Relaxed structures from a DFT study of gaseous AlMe(OSiMe3); name: methyl(trimethylsiloxo)aluminium

They can include metastable forms and fragments. An ion may have rearranged or come apart. Learned potentials proposed many of the starting structures.

The neutral form of AlMe(OSiMe3) (1 Al, 4 C, 12 H, 1 O and 1 Si atoms, doublet), relaxed in ωB97X-D3(BJ):
19
pbc="F F F"
Al -0.784 1.006 -2.129
C 0.036 2.641 -2.853
H 1.114 2.464 -3.012
H -0.062 3.451 -2.11
H -0.409 2.976 -3.802
C 1.015 -2.068 0.13
Si -0.03 -0.594 0.609
C 0.772 0.323 2.024
C -1.739 -1.167 1.11
O -0.146 0.423 -0.674
H 1.126 -2.765 0.976
H 2.023 -1.752 -0.182
H 0.558 -2.622 -0.706
H 0.174 1.202 2.315
H 0.873 -0.327 2.908
H 1.778 0.676 1.745
H -2.234 -1.703 0.284
H -2.377 -0.314 1.392
H -1.688 -1.85 1.974

The cation of AlMe(OSiMe3) (1 Al, 4 C, 12 H, 1 O and 1 Si atoms, charge +1, singlet), relaxed in ωB97X-D3(BJ):
19
pbc="F F F"
Al 0.324 1.029 -1.183
C 0.287 2.73 -2.034
H 0.96 2.741 -2.906
H -0.732 2.963 -2.385
H 0.597 3.527 -1.341
C -1.277 -2.158 0.114
Si 0.166 -1.026 0.225
C 1.436 -1.424 1.491
C -0.577 0.802 0.724
O 0.793 -0.591 -1.246
H -1.732 -2.332 1.102
H -2.051 -1.783 -0.572
H -0.934 -3.132 -0.272
H 2.199 -0.636 1.58
H 1.951 -2.354 1.196
H 0.983 -1.594 2.48
H -0.957 0.374 1.668
H -1.499 1.229 0.276
H 0.064 1.634 1.081

The anion of AlMe(OSiMe3) (1 Al, 4 C, 12 H, 1 O and 1 Si atoms, charge -1, singlet), relaxed in ωB97X-D3(BJ):
19
pbc="F F F"
Al 1.531 -0.549 -2.416
C 1.491 -2.262 -1.28
H 1.821 -3.146 -1.859
H 2.191 -2.151 -0.426
H 0.491 -2.489 -0.855
C -1.847 -0.254 -0.109
Si -0.221 0.692 0.017
C 0.685 0.054 1.542
C -0.656 2.498 0.347
O 0.654 0.573 -1.323
H -2.458 -0.136 0.803
H -2.436 0.107 -0.968
H -1.656 -1.329 -0.261
H 1.646 0.581 1.668
H 0.903 -1.021 1.438
H 0.087 0.204 2.458
H -1.266 2.612 1.26
H -1.222 2.917 -0.502
H 0.261 3.098 0.466
